Relaxed structures from a DFT study of an O vacancy near the interface of SiO2 on Si(001)

They can include metastable forms and reference structures, such as a clean host or a free molecule. Learned potentials proposed many of the starting structures, and made any amorphous part.

A reaction's end (H7O85Si166, charge +1), relaxed in r2SCAN:
258
Lattice="12.1738 0 0 0 12.1738 0 -0.3008 0.1299 29.8115" pbc="T T T"
O 0.974 8.324 0.001
O 5.977 6.08 0.093
Si 9.367 11.246 0.118
O 3.813 1.389 0.212
Si 2.468 8.947 0.405
Si 2.264 0.921 0.542
O 10.421 10.083 0.487
Si 4.488 5.557 0.626
Si 11.737 7.675 0.636
Si 7.12 10.57 0.629
Si 5.293 1.919 0.694
Si 11.911 3.913 0.729
Si 7.464 6.629 0.662
Si 9.563 3.285 0.888
O 9.886 0.303 1.017
Si 2.325 10.981 1.683
Si 3.522 7.34 1.825
Si 6.115 0.081 1.925
Si 1.118 2.437 1.946
Si 7.205 8.595 1.933
Si 10.913 9.428 1.931
Si 8.417 4.973 2.026
Si 12.106 5.868 1.988
Si 4.825 3.741 2.06
Si 9.664 1.398 2.217
Si 4.174 11.565 3.148
Si 5.327 8.015 3.242
Si 0.516 10.423 3.169
Si 2.922 3.148 3.309
Si 1.768 6.647 3.263
Si 9.04 9.098 3.335
Si 7.805 0.695 3.434
Si 11.582 1.791 3.449
Si 6.644 4.294 3.404
Si 10.247 5.562 3.387
Si 1.124 8.556 4.548
Si 3.544 1.229 4.56
Si 5.993 6.187 4.643
Si 4.749 9.81 4.632
Si 10.875 3.687 4.695
Si 2.367 4.924 4.723
Si 8.439 10.969 4.673
Si 12.121 12.119 4.725
Si 7.202 2.492 4.785
Si 9.65 7.349 4.764
Si 1.776 0.622 6.017
Si 5.328 1.846 6.019
Si 0.52 4.318 6.047
Si 4.201 5.54 6.041
Si 11.518 7.983 6.024
Si 2.926 9.167 5.979
Si 6.589 10.379 6.015
Si 9.06 3.083 6.078
Si 7.797 6.745 6.065
Si 10.254 11.57 6.053
Si 5.975 0.033 7.381
Si 9.655 1.243 7.406
Si 1.14 2.467 7.369
Si 4.773 3.688 7.383
Si 8.424 4.911 7.417
Si 12.096 6.146 7.394
Si 3.562 7.363 7.384
Si 7.199 8.572 7.415
Si 10.874 9.771 7.424
Si 2.35 10.981 7.384
Si 7.802 0.657 8.744
Si 11.488 1.874 8.741
Si 2.953 3.093 8.743
Si 6.595 4.282 8.763
Si 10.264 5.534 8.751
Si 1.746 6.737 8.753
Si 5.381 7.953 8.775
Si 9.034 9.165 8.777
Si 0.524 10.413 8.766
Si 4.16 11.593 8.753
Si -0.079 0.08 10.122
Si 3.556 1.268 10.105
Si 7.205 2.473 10.136
Si 10.887 3.703 10.11
Si 2.358 4.908 10.119
Si 5.979 6.102 10.134
Si 9.628 7.321 10.133
Si 1.119 8.563 10.097
Si 4.773 9.785 10.119
Si 8.424 11.02 10.109
Si 1.738 0.696 11.493
Si 5.363 1.87 11.492
Si 9.051 3.106 11.467
Si 0.553 4.28 11.485
Si 4.159 5.507 11.521
Si 7.806 6.697 11.506
Si 11.468 7.944 11.455
Si 2.94 9.157 11.452
Si 6.592 10.425 11.466
Si 10.252 11.661 11.458
Si -0.049 6.114 12.805
Si 7.168 8.571 12.778
Si 10.831 9.798 12.751
Si 2.336 10.997 12.764
Si 5.997 0.069 12.862
Si 9.678 1.323 12.851
Si 1.164 2.499 12.935
Si 4.737 3.667 12.899
Si 8.426 4.866 12.903
Si 3.538 7.358 12.852
Si 8.973 9.25 14.081
Si 0.494 10.379 14.068
Si 4.129 11.584 14.149
Si 7.845 0.76 14.201
Si 10.335 5.507 14.169
Si 1.728 6.721 14.23
Si 5.369 8 14.179
Si 11.486 1.904 14.275
Si 6.556 4.241 14.266
Si 2.973 3.071 14.387
Si 9.681 7.424 15.342
Si 5.945 6.157 15.494
Si 1.087 8.593 15.485
Si 8.391 11.069 15.483
Si -0.116 12.137 15.481
Si 4.767 9.806 15.563
Si 3.571 1.125 15.661
Si 7.113 2.431 15.749
Si 10.923 3.751 15.684
Si 2.389 4.992 15.719
Si 7.916 6.656 16.604
Si 11.296 8.373 16.745
Si 1.776 0.102 16.844
Si 2.832 9.363 16.834
Si 6.437 10.949 16.787
Si 10.311 11.315 16.808
Si 8.862 3.574 16.87
Si 5.533 1.066 17.015
Si 4.286 5.582 17.041
Si 0.579 4.436 17.14
O 8.439 5.18 17.218
O 10.77 9.808 17.314
O 2.318 10.818 17.365
H 4.749 4.339 17.73
O 7.857 7.673 17.883
H 10.078 12.148 18.017
O 11.538 7.49 18.11
O 1.27 0.773 18.24
H 9.568 5.646 18.247
O 3.062 8.405 18.163
O 6.869 10.194 18.196
O 1.091 3.361 18.273
O 9.134 3.065 18.425
Si 11.871 6.024 18.654
Si 4.16 7.306 18.663
Si 7.032 8.708 18.815
O 10.246 5.418 18.965
O 5.551 8.081 18.972
Si 1.624 2.082 19.098
Si 4.64 1.332 19.227
O 3.231 2.177 19.284
Si 9.59 3.981 19.667
O 4.367 12.004 19.814
O 0.343 6.066 20.11
O 3.725 6.71 20.137
O 5.666 2.124 20.204
O 7.858 8.825 20.192
O 10.829 3.38 20.427
O 0.835 1.95 20.508
O 8.392 4.573 20.509
H 2.164 10.99 20.574
O 6.07 5.694 20.798
H 2.385 7.792 20.931
O 8.047 1.52 21.104
O 8.695 11.167 21.129
Si 3.491 11.366 21.053
O 10.605 0.867 21.151
Si 11.577 2.166 21.21
Si 4.706 6.337 21.401
Si 6.567 2.013 21.541
O 1.614 7.98 21.481
Si 8.138 9.699 21.529
Si 7.234 4.901 21.585
Si 0.496 6.828 21.554
Si 9.12 0.444 21.673
O 4.237 10.071 21.67
O 11.284 7.534 21.973
O 3.372 0.321 22.21
O 6.699 3.498 22.176
O 5.073 7.675 22.209
O 3.998 5.217 22.315
O 6.748 9.781 22.331
O 9.25 9.033 22.466
O 5.89 1.026 22.637
O 0.826 5.638 22.593
Si 5.252 9.237 22.598
O 11.773 2.676 22.721
O 7.752 5.838 22.789
Si 4.362 1.103 23.216
O 3.937 2.656 23.155
O 9.944 4.56 23.18
Si 10.42 8.193 23.166
O 9.036 0.529 23.283
Si 3.885 4.2 23.578
Si 10.989 3.526 23.858
Si 8.949 5.645 23.869
Si 1.098 5.297 24.146
O 9.743 7.029 24.075
O 11.341 9.095 24.151
O 4.985 9.415 24.191
O 2.45 4.443 24.267
O 11.323 0.252 24.434
Si 9.87 0.934 24.603
O 4.275 0.433 24.691
O -0.106 4.364 24.717
O 5.051 4.501 24.664
O 10.104 2.526 24.756
O 1.725 11.988 24.941
O 1.201 6.666 24.977
O 4.806 7.038 25.127
O 8.406 5.104 25.276
Si 5.442 8.49 25.452
O 7.069 8.475 25.583
Si 0.244 12.143 25.579
Si 11.201 9.345 25.763
Si 3.105 12.262 25.761
O 9.105 0.441 25.909
Si 4.949 5.603 25.851
O 9.604 9.402 26.005
O -0.228 10.719 26.232
Si 1.14 7.358 26.44
O 2.275 8.509 26.494
O 0.329 1.29 26.554
O 11.875 8.103 26.574
Si 8.102 9.25 26.576
O 2.923 1.381 26.729
O 3.678 5.221 26.748
O 6.285 5.731 26.74
O 3.318 10.99 26.726
Si 7.753 5.059 26.751
O 7.488 10.737 26.78
O 4.831 8.961 26.879
O 7.459 3.534 27.175
Si 8.296 12.08 27.181
Si 3.334 9.464 27.256
Si 1.566 1.908 27.454
O 1.383 6.183 27.546
O 1.752 3.53 27.609
O 7.279 1.017 27.747
Si 2.477 4.989 27.797
O 8.733 5.856 27.769
O 8.219 8.465 27.981
Si 7.287 2.497 28.397
O 9.333 11.711 28.363
Si 8.75 7.15 28.782
O 3.025 9.371 28.843
O 1.273 1.195 28.88
H -0.158 4.289 29.134
O 5.892 2.594 29.231
H 6.039 10.484 29.192
O 8.56 2.787 29.343
O 3.158 5.165 29.259
O 10.278 7.413 29.323

A reaction's end (H7O85Si166, charge +1), relaxed in r2SCAN:
258
Lattice="12.1738 0 0 0 12.1738 0 -0.3008 0.1299 29.8115" pbc="T T T"
O 0.966 8.322 0.006
O 5.969 6.084 0.088
Si 9.365 11.245 0.124
O 3.807 1.39 0.211
Si 2.459 8.948 0.406
Si 2.26 0.917 0.543
O 10.417 10.08 0.494
Si 4.479 5.56 0.618
Si 11.732 7.673 0.645
Si 7.116 10.574 0.631
Si 5.289 1.92 0.69
Si 11.906 3.915 0.73
Si 7.457 6.633 0.656
Si 9.557 3.286 0.889
O 9.884 0.302 1.025
Si 2.32 10.982 1.689
Si 3.516 7.341 1.824
Si 6.11 0.085 1.927
Si 1.112 2.438 1.945
Si 7.2 8.597 1.933
Si 10.908 9.428 1.939
Si 8.41 4.977 2.023
Si 12.101 5.867 1.996
Si 4.819 3.744 2.054
Si 9.659 1.401 2.221
Si 5.32 8.02 3.242
Si 0.51 10.427 3.175
Si 4.168 11.57 3.153
Si 2.915 3.153 3.308
Si 1.762 6.651 3.266
Si 9.031 9.103 3.34
Si 7.798 0.702 3.437
Si 6.636 4.3 3.401
Si 10.237 5.566 3.388
Si 11.577 1.797 3.453
Si 3.536 1.235 4.564
Si 5.985 6.192 4.643
Si 1.119 8.561 4.553
Si 4.744 9.815 4.635
Si 10.865 3.692 4.698
Si 2.359 4.927 4.725
Si 8.431 10.976 4.677
Si 12.114 12.125 4.731
Si 7.193 2.499 4.786
Si 9.642 7.354 4.767
Si 1.768 0.63 6.024
Si 5.319 1.855 6.024
Si 4.192 5.547 6.042
Si 11.511 7.99 6.027
Si 2.921 9.174 5.984
Si 6.582 10.387 6.02
Si 9.049 3.091 6.082
Si 0.509 4.325 6.051
Si 7.788 6.752 6.067
Si 10.245 11.579 6.059
Si 5.967 0.043 7.387
Si 9.646 1.254 7.413
Si 1.128 2.477 7.376
Si 4.763 3.699 7.388
Si 8.413 4.92 7.422
Si 12.085 6.155 7.399
Si 3.556 7.37 7.388
Si 7.192 8.579 7.418
Si 10.865 9.777 7.428
Si 2.343 10.988 7.39
Si 2.941 3.107 8.748
Si 7.794 0.669 8.752
Si 11.475 1.887 8.753
Si 6.583 4.296 8.77
Si 10.251 5.546 8.758
Si 1.736 6.748 8.756
Si 5.375 7.96 8.779
Si 9.026 9.172 8.783
Si 0.514 10.422 8.769
Si 4.152 11.601 8.761
Si -0.092 0.087 10.13
Si 3.545 1.281 10.106
Si 7.195 2.489 10.141
Si 10.877 3.722 10.122
Si 2.35 4.924 10.126
Si 5.973 6.116 10.148
Si 9.612 7.329 10.146
Si 1.105 8.572 10.1
Si 4.766 9.789 10.124
Si 8.416 11.028 10.112
Si 1.727 0.711 11.493
Si 5.351 1.887 11.492
Si 9.037 3.13 11.477
Si 0.545 4.307 11.496
Si 4.147 5.528 11.53
Si 7.795 6.709 11.535
Si 11.455 7.951 11.462
Si 2.925 9.168 11.452
Si 6.588 10.425 11.469
Si 10.239 11.664 11.468
Si 5.987 0.076 12.845
Si 9.66 1.338 12.844
Si -0.057 6.136 12.832
Si 7.152 8.585 12.81
Si 10.805 9.793 12.763
Si 2.323 11.01 12.76
Si 1.154 2.52 12.932
Si 4.741 3.692 12.899
Si 8.419 4.879 12.94
Si 3.519 7.379 12.865
Si 8.968 9.226 14.123
Si 0.479 10.382 14.055
Si 4.123 11.596 14.136
Si 7.825 0.762 14.184
Si 10.339 5.529 14.212
Si 5.333 8.03 14.201
Si 11.469 1.927 14.26
Si 6.54 4.258 14.295
Si 1.711 6.767 14.265
Si 2.97 3.1 14.372
Si 9.679 7.417 15.43
Si -0.147 12.15 15.433
Si 5.943 6.2 15.503
Si 1.07 8.649 15.532
Si 8.378 11.08 15.471
Si 3.583 1.154 15.624
Si 4.729 9.844 15.593
Si 7.121 2.418 15.744
Si 10.892 3.731 15.714
Si 2.402 5.013 15.728
Si 7.907 6.615 16.672
Si 1.746 0.201 16.756
Si 11.284 8.432 16.807
Si 6.435 10.957 16.784
Si 10.287 11.37 16.796
Si 8.826 3.574 16.914
Si 2.785 9.479 16.897
Si 5.531 1.068 16.997
Si 0.516 4.601 17.082
Si 4.275 5.656 17.052
O 8.239 5.086 17.163
O 10.742 9.876 17.334
O 2.256 10.952 17.422
H 4.715 4.429 17.786
O 7.811 7.659 17.92
O 1.166 1.115 18.006
H 10.065 12.238 17.981
O 11.584 7.623 18.202
O 3.028 8.511 18.22
O 6.886 10.209 18.189
O 9.147 3.084 18.447
O 1.195 3.656 18.606
Si 11.738 6.103 18.673
Si 4.123 7.384 18.675
Si 7.013 8.725 18.826
O 10.295 5.452 18.974
O 5.511 8.153 18.991
Si 4.681 1.292 19.221
Si 1.646 2.086 19.166
O 3.235 2.104 19.322
H 1.183 4.317 19.336
Si 9.643 4.106 19.609
O 4.418 11.966 19.81
O 0.463 6.031 20.036
O 3.723 6.729 20.138
O 5.668 2.117 20.198
O 7.823 8.839 20.208
O 10.832 3.364 20.395
O 0.809 1.889 20.516
O 8.43 4.588 20.519
H 2.215 10.964 20.562
O 6.087 5.714 20.778
H 2.412 7.823 20.941
O 8.04 1.512 21.103
Si 3.537 11.343 21.055
O 10.588 0.837 21.152
Si 11.524 2.155 21.199
O 8.667 11.16 21.166
Si 4.721 6.336 21.389
Si 6.575 2.027 21.537
Si 0.542 6.795 21.506
O 1.62 7.987 21.467
Si 7.259 4.915 21.558
Si 8.144 9.679 21.55
Si 9.101 0.44 21.687
O 4.288 10.063 21.685
O 11.311 7.461 21.932
O 3.395 0.314 22.191
O 6.694 3.517 22.151
O 5.068 7.658 22.231
O 4.011 5.196 22.283
O 9.302 9 22.416
O 6.785 9.726 22.41
O 0.891 5.602 22.538
O 5.901 1.039 22.638
Si 5.273 9.212 22.632
O 11.76 2.66 22.706
O 7.746 5.839 22.792
O 3.934 2.649 23.143
Si 10.457 8.149 23.123
Si 4.372 1.1 23.209
O 9.936 4.539 23.174
O 9.029 0.555 23.297
Si 3.907 4.196 23.561
Si 10.995 3.522 23.848
Si 8.95 5.634 23.858
O 9.767 7.008 24.049
Si 1.126 5.293 24.108
O 11.371 9.058 24.111
O 4.972 9.397 24.216
O 2.479 4.448 24.261
O 11.325 0.242 24.422
Si 9.881 0.94 24.61
O 5.075 4.498 24.643
O 4.279 0.427 24.681
O -0.085 4.37 24.676
O 10.135 2.528 24.776
O 1.216 6.672 24.925
O 1.731 11.979 24.923
O 4.797 7.023 25.149
O 8.421 5.105 25.276
Si 5.439 8.472 25.473
O 7.067 8.459 25.588
Si 0.249 12.122 25.562
Si 11.211 9.316 25.721
Si 3.108 12.249 25.749
Si 4.961 5.579 25.849
O 9.124 0.446 25.921
O 9.612 9.379 25.958
O -0.219 10.69 26.197
Si 1.15 7.341 26.401
O 11.882 8.077 26.54
O 2.282 8.494 26.482
O 0.334 1.261 26.55
Si 8.119 9.239 26.557
O 2.925 1.361 26.724
Si 7.766 5.047 26.749
O 3.7 5.163 26.745
O 6.296 5.715 26.737
O 3.321 10.972 26.708
O 7.511 10.729 26.764
O 4.833 8.945 26.902
O 7.471 3.52 27.168
Si 8.306 12.075 27.182
Si 3.33 9.453 27.254
Si 1.566 1.885 27.451
O 1.393 6.154 27.494
O 1.752 3.506 27.61
O 7.28 1.005 27.747
Si 2.483 4.965 27.781
O 8.737 5.844 27.776
O 8.247 8.462 27.966
Si 7.287 2.488 28.393
O 9.335 11.706 28.37
Si 8.753 7.146 28.779
O 3.006 9.374 28.838
O 1.271 1.176 28.879
H -0.161 4.297 29.137
O 5.888 2.588 29.223
O 3.147 5.172 29.249
H 6.039 10.488 29.191
O 8.555 2.78 29.347
O 10.277 7.406 29.331

A reaction's end (H7O85Si166, charge +1), relaxed in r2SCAN:
258
Lattice="12.1738 0 0 0 12.1738 0 -0.3008 0.1299 29.8115" pbc="T T T"
O 0.974 8.326 0.001
O 5.977 6.074 0.097
Si 9.365 11.248 0.112
O 3.813 1.389 0.211
Si 2.467 8.951 0.404
Si 2.263 0.923 0.537
O 10.419 10.084 0.48
Si 4.489 5.554 0.634
Si 11.736 7.676 0.633
Si 7.118 10.568 0.626
Si 5.293 1.921 0.693
Si 11.911 3.911 0.728
Si 7.466 6.622 0.663
Si 9.563 3.284 0.888
O 9.884 0.302 1.016
Si 2.324 10.983 1.681
Si 3.522 7.34 1.823
Si 6.115 0.08 1.922
Si 1.117 2.435 1.945
Si 7.206 8.591 1.929
Si 10.911 9.43 1.925
Si 8.416 4.968 2.029
Si 12.106 5.867 1.985
Si 4.825 3.737 2.065
Si 9.663 1.396 2.216
Si 4.174 11.562 3.146
Si 5.327 8.012 3.239
Si 0.515 10.42 3.165
Si 2.92 3.143 3.311
Si 1.767 6.643 3.26
Si 9.04 9.095 3.331
Si 7.804 0.691 3.432
Si 11.582 1.786 3.448
Si 6.645 4.288 3.406
Si 10.248 5.557 3.385
Si 1.123 8.552 4.543
Si 3.543 1.223 4.56
Si 5.992 6.182 4.641
Si 4.749 9.806 4.629
Si 10.874 3.681 4.693
Si 2.364 4.919 4.722
Si 8.438 10.964 4.669
Si 12.121 12.113 4.723
Si 7.202 2.485 4.786
Si 9.649 7.345 4.76
Si 1.775 0.614 6.017
Si 5.327 1.839 6.019
Si 0.517 4.31 6.046
Si 4.199 5.533 6.038
Si 11.518 7.976 6.02
Si 2.926 9.16 5.974
Si 6.59 10.373 6.012
Si 10.254 11.562 6.049
Si 9.06 3.076 6.078
Si 7.797 6.739 6.061
Si 9.657 1.233 7.402
Si 1.136 2.458 7.369
Si 4.771 3.68 7.381
Si 8.422 4.905 7.414
Si 12.094 6.139 7.391
Si 3.561 7.356 7.379
Si 7.198 8.564 7.412
Si 10.872 9.761 7.42
Si 2.35 10.971 7.382
Si 5.976 12.199 7.38
Si 7.807 0.645 8.74
Si 11.485 1.861 8.743
Si 2.95 3.084 8.74
Si 10.261 5.526 8.749
Si 1.744 6.73 8.749
Si 6.593 4.274 8.76
Si 5.38 7.943 8.77
Si 9.034 9.153 8.775
Si 0.523 10.401 8.76
Si 4.162 11.579 8.751
Si -0.085 0.061 10.122
Si 3.553 1.255 10.097
Si 7.212 2.463 10.126
Si 10.884 3.695 10.107
Si 2.36 4.901 10.114
Si 5.977 6.095 10.133
Si 9.624 7.309 10.135
Si 1.114 8.553 10.093
Si 4.773 9.77 10.118
Si 8.422 11.006 10.107
Si 2.935 9.145 11.447
Si 1.737 0.675 11.486
Si 5.37 1.852 11.471
Si 9.049 3.102 11.468
Si 0.553 4.276 11.474
Si 4.157 5.498 11.52
Si 7.801 6.686 11.512
Si 11.465 7.934 11.454
Si 6.595 10.402 11.466
Si 10.248 11.636 11.462
Si 9.665 1.306 12.837
Si -0.05 6.104 12.802
Si 7.167 8.555 12.793
Si 10.815 9.772 12.767
Si 2.328 10.977 12.767
Si 5.986 12.224 12.843
Si 1.168 2.491 12.911
Si 4.773 3.653 12.875
Si 8.42 4.859 12.916
Si 3.531 7.351 12.853
Si 8.97 9.207 14.119
Si 0.485 10.354 14.071
Si 4.127 11.56 14.145
Si 7.824 0.741 14.178
Si 11.487 1.893 14.24
Si 10.334 5.52 14.172
Si 1.718 6.716 14.234
Si 5.357 7.99 14.183
Si 3.01 3.027 14.332
Si 6.557 4.23 14.288
Si 9.679 7.392 15.421
Si 5.959 6.168 15.502
Si 1.069 8.579 15.518
Si 8.367 11.061 15.464
Si -0.12 12.138 15.455
Si 10.857 3.722 15.648
Si 2.485 4.957 15.648
Si 4.76 9.794 15.574
Si 3.576 1.104 15.65
Si 7.118 2.389 15.746
Si 7.919 6.588 16.678
Si 1.764 0.103 16.827
Si 11.268 8.43 16.796
Si 2.819 9.365 16.845
Si 6.434 10.932 16.797
Si 10.278 11.381 16.772
Si 8.828 3.543 16.911
Si 0.663 4.213 16.901
Si 5.527 1.051 17.015
Si 4.308 5.582 17.055
O 8.262 5.062 17.175
O 10.739 9.884 17.292
O 2.299 10.824 17.368
H 4.766 4.336 17.74
H 0.43 5.654 17.7
O 7.841 7.628 17.933
H 10.046 12.238 17.963
O 1.243 0.807 18.203
O 1.032 3.391 18.25
O 3.038 8.404 18.174
O 6.891 10.172 18.193
O 11.504 7.695 18.254
O 9.177 3.056 18.441
Si 4.141 7.313 18.681
Si 7.025 8.69 18.834
O 10.42 5.354 18.885
Si 11.722 6.253 18.865
O 5.525 8.102 18.972
Si 1.594 2.099 19.085
Si 4.615 1.351 19.217
O 3.202 2.205 19.247
Si 9.657 4.09 19.596
O 4.326 12.025 19.801
O 5.633 2.139 20.2
O 0.449 6.225 20.161
O 3.721 6.723 20.158
O 7.831 8.815 20.221
O 8.439 4.695 20.428
O 0.803 1.985 20.484
O 10.765 3.387 20.491
H 2.151 10.998 20.607
O 6.082 5.725 20.79
O 10.608 0.855 21.149
O 8.025 1.475 21.062
H 2.454 7.887 21.077
O 8.721 11.144 21.134
Si 3.482 11.387 21.063
Si 11.544 2.181 21.213
Si 4.723 6.355 21.41
Si 6.576 2.03 21.513
Si 7.289 4.941 21.524
Si 8.137 9.695 21.548
Si 9.119 0.438 21.658
Si 0.566 6.899 21.655
O 1.712 8.026 21.678
O 4.248 10.101 21.676
O 11.335 7.594 22.016
O 6.769 3.524 22.105
O 3.376 0.354 22.207
O 5.082 7.702 22.209
O 4.019 5.241 22.335
O 6.753 9.81 22.358
O 9.24 9.015 22.488
O 5.894 1.073 22.637
O 0.829 5.646 22.63
Si 5.256 9.261 22.609
O 11.78 2.654 22.734
O 7.788 5.856 22.762
Si 4.367 1.133 23.215
O 3.936 2.684 23.16
O 9.965 4.561 23.196
Si 10.425 8.21 23.201
O 9.028 0.548 23.269
Si 3.897 4.224 23.594
Si 10.999 3.513 23.867
Si 8.961 5.648 23.863
O 9.768 7.024 24.092
Si 1.1 5.292 24.183
O 11.33 9.122 24.19
O 4.979 9.429 24.201
O 2.469 4.47 24.296
O 11.307 0.241 24.444
Si 9.857 0.933 24.597
O 4.269 0.451 24.684
O -0.09 4.336 24.736
O 5.064 4.51 24.684
O 10.102 2.522 24.766
O 1.716 11.996 24.944
O 1.172 6.666 25.009
O 4.808 7.047 25.131
O 8.389 5.114 25.263
Si 5.44 8.501 25.456
O 7.068 8.485 25.588
Si 0.236 12.153 25.587
Si 11.196 9.365 25.802
Si 3.101 12.273 25.755
O 9.078 0.435 25.894
Si 4.955 5.617 25.865
O 9.599 9.417 26.041
O -0.229 10.739 26.266
Si 1.132 7.37 26.466
O 2.272 8.518 26.498
O 0.325 1.309 26.551
O 11.872 8.123 26.61
Si 8.091 9.257 26.593
O 2.92 1.391 26.725
Si 7.754 5.068 26.745
O 3.32 10.999 26.719
O 3.681 5.242 26.764
O 6.289 5.748 26.755
O 7.47 10.741 26.799
O 4.829 8.968 26.885
O 7.457 3.544 27.174
Si 8.283 12.086 27.18
Si 3.332 9.476 27.255
Si 1.564 1.92 27.45
O 1.753 3.542 27.607
O 1.386 6.198 27.573
O 7.271 1.026 27.747
Si 2.479 4.999 27.807
O 8.742 5.861 27.759
O 8.201 8.464 27.995
Si 7.284 2.507 28.395
O 9.327 11.722 28.359
Si 8.749 7.148 28.782
O 3.022 9.385 28.843
O 1.273 1.204 28.877
H -0.159 4.283 29.133
O 5.891 2.604 29.233
H 6.032 10.48 29.193
O 8.559 2.79 29.341
O 3.158 5.156 29.272
O 10.276 7.415 29.321
